Relaxed surfaces of SrSc2S4 (Pnma)

Miller indices refer to the conventional cell with roughly a = 11.6 Å, b = 3.8 Å, c = 13.7 Å. A slab's termination, or an adsorbate's site, needn't be the most stable one. Unless it was free, the lattice is the bulk crystal's, which may come from another functional.

A (100) slab (16 S, 8 Sc and 4 Sr atoms), relaxed in r2SCAN:
28
Lattice="3.7932 0 0 0 13.7066 0 0 0 26.8381" pbc="T T F"
Sr 2.845 2.375 8.134
S 0.948 4.531 8.193
S 0.948 0.283 8.91
S 2.845 7.866 9.364
Sc 2.845 5.442 9.755
Sc 2.845 12.385 9.779
S 0.948 10.824 10.165
S 2.845 2.922 10.946
Sc 0.948 8.316 10.951
S 0.948 5.83 11.504
Sc 0.948 1.405 11.647
S 2.845 13.36 12.01
S 2.845 9.035 12.79
Sr 0.948 11.374 13.312
Sr 2.845 4.521 13.526
S 0.948 2.182 14.048
S 0.948 6.506 14.828
Sc 2.845 8.259 15.191
S 2.845 12.683 15.334
Sc 2.845 1.463 15.887
S 0.948 9.776 15.892
S 2.845 3.971 16.673
Sc 0.948 5.532 17.059
Sc 0.948 12.295 17.083
S 0.948 1.012 17.474
S 2.845 7.136 17.928
S 2.845 11.384 18.645
Sr 0.948 9.228 18.704

A (001) slab (16 S, 8 Sc and 4 Sr atoms), relaxed in r2SCAN:
28
Lattice="3.7932 0 0 0 11.6917 0 0 0 28.1649" pbc="T T F"
S 2.845 0.033 7.8
S 0.948 3.433 8.495
Sr 2.845 9.042 8.837
Sc 0.948 0.893 9.178
Sc 2.845 4.855 9.202
S 0.948 6.778 9.288
S 0.948 10.305 10.528
S 2.845 1.476 11.063
S 2.845 4.911 11.66
Sc 0.948 6.653 12.023
Sc 2.845 10.916 12.157
S 2.845 8.273 12.776
Sr 0.948 2.814 12.909
S 0.948 11.458 13.772
S 0.948 5.612 14.393
Sr 0.948 8.66 15.256
S 2.845 2.427 15.389
Sc 2.845 5.071 16.008
Sc 0.948 0.807 16.142
S 2.845 10.757 16.505
S 2.845 7.322 17.102
S 0.948 4.459 17.637
S 0.948 0.933 18.877
Sc 0.948 6.739 18.987
Sc 2.845 10.701 18.963
Sr 2.845 3.196 19.328
S 0.948 9.278 19.67
S 2.845 5.879 20.365

A (101) slab (32 S, 16 Sc and 8 Sr atoms), relaxed in r2SCAN with the first 31 atoms held:
56
Lattice="3.7932 0 0 0 18.0157 0 0 0 34.1446" pbc="T T F"
S 0.948 5.09 12.368
Sc 0.948 13.532 12.443
S 0.948 11.045 13.217
S 2.845 2.46 13.713
Sc 2.845 9.42 13.785
S 0.948 17.368 14.056
S 2.845 14.097 14.171
S 0.948 7.8 14.534
Sr 2.845 5.461 14.734
Sc 0.948 1.644 15.228
Sc 2.845 16.372 15.539
Sr 0.948 12.555 16.033
S 2.845 10.216 16.232
S 0.948 3.919 16.595
S 2.845 0.648 16.71
Sc 0.948 8.595 16.982
S 0.948 15.555 17.054
S 2.845 6.97 17.549
Sc 2.845 4.484 18.323
S 2.845 12.926 18.398
Sr 0.948 0.082 18.988
S 0.948 9.587 19.445
Sc 0.948 14.399 19.387
S 2.845 2.359 19.728
S 0.948 5.228 19.934
S 2.845 16.017 20.217
Sc 2.845 11.204 20.274
Sr 2.845 7.505 20.673
Sc 0.948 3.104 21.339
S 0.948 12.677 21.264
S 0.948 0.617 22.112
S 0.948 13.059 8.151
Sc 2.845 14.202 9.261
S 2.845 5.388 9.452
Sr 0.948 10.622 10.146
Sc 0.948 6.607 10.517
S 0.948 1.936 10.635
S 0.948 15.533 10.705
S 2.845 8.513 11.035
S 2.845 12.565 11.056
Sc 2.845 3.528 11.269
Sr 2.845 17.895 11.754
S 2.845 10.188 22.735
Sc 2.845 17.077 22.667
S 0.948 6.792 22.896
S 2.845 3.59 23.024
S 0.948 15.401 23.276
Sr 2.845 13.134 23.511
Sc 0.948 8.88 24.095
Sc 2.845 5.819 24.646
Sr 0.948 2.142 24.814
S 2.845 17.817 25.248
S 2.845 8.229 25.567
Sc 0.948 15.943 25.677
S 0.948 4.8 25.887
S 2.845 14.44 26.198

A (111) slab (48 S, 24 Sc and 12 Sr atoms), relaxed in r2SCAN:
84
Lattice="12.2916 0 0 1.1706 14.1735 0 0 0 25.9129" pbc="T T F"
S 8.699 11.252 7.681
S 11.898 0.285 8.004
S 12.685 7.032 8.007
S 6.195 8.3 8.271
S 6.042 1.449 8.397
Sc 7.367 13.18 8.436
Sr 10.583 5.208 8.806
S 3.811 5.564 8.796
Sc 2.722 13.35 8.839
Sr 11.097 12.486 8.947
S 5.139 12.493 9.139
S 0.716 3.57 9.181
Sc 8.22 9.247 9.244
Sc 12.833 9.029 9.262
S 1.677 11.277 9.507
S 9.378 2.678 9.813
Sr 3.711 2.818 9.757
Sc 5.94 6.314 9.785
Sc 1.657 5.788 9.939
Sr 4.376 9.742 10.045
Sc 11.71 1.685 10.187
S 10.727 9.652 10.265
S 8.383 6.897 10.473
Sc 7.152 1.698 10.634
S 8.572 13.318 10.555
S 1.632 0.427 10.87
S 6.166 4.07 11.142
S 1.854 8.157 11.059
S 7.215 10.199 11.273
S 11.629 5.983 11.474
S 11.834 13.678 11.553
Sc 6.223 12.566 11.687
S 5.061 7.387 11.851
S 4.925 0.889 11.978
Sr 9.111 4.439 12.206
S 2.621 4.545 12.182
Sc 1.735 12.504 12.191
Sc 11.841 8.323 12.469
Sr 9.887 11.49 12.518
S 4.097 11.514 12.609
S 11.769 2.66 12.672
Sc 7.363 8.104 12.742
Sc 4.928 5.151 13.171
S 12.814 10.595 13.241
S 8.195 1.741 13.304
Sr 2.405 1.765 13.395
Sc 0.45 4.932 13.443
Sc 10.557 0.751 13.722
S 9.67 8.71 13.731
Sr 3.18 8.816 13.707
S 7.366 12.366 13.935
S 7.23 5.868 14.062
Sc 6.069 0.689 14.226
S 0.663 7.273 14.438
S 1.628 13.751 14.36
S 5.077 3.056 14.64
S 6.126 9.186 14.771
S 10.437 5.098 14.854
S 10.659 12.828 15.043
Sc 5.14 11.557 15.279
S 3.909 6.358 15.44
S 4.89 14.111 15.358
S 1.565 3.603 15.648
Sc 12.873 11.57 15.726
Sr 7.916 3.513 15.867
Sc 10.635 7.467 15.974
Sc 6.352 6.941 16.127
S 2.914 10.577 16.099
Sr 8.581 10.437 16.156
S 10.615 1.978 16.406
Sc 4.071 4.008 16.669
Sc 11.75 4.226 16.651
S 11.575 9.686 16.732
S 7.153 0.762 16.774
Sr 1.195 0.769 16.966
S 8.481 7.691 17.117
Sr 1.709 8.047 17.106
Sc 10.741 14.078 17.074
Sc 4.924 0.075 17.477
S 6.25 11.806 17.516
S 6.096 4.956 17.642
S 11.898 6.223 17.906
S 12.685 12.97 17.909
S 3.593 2.003 18.231
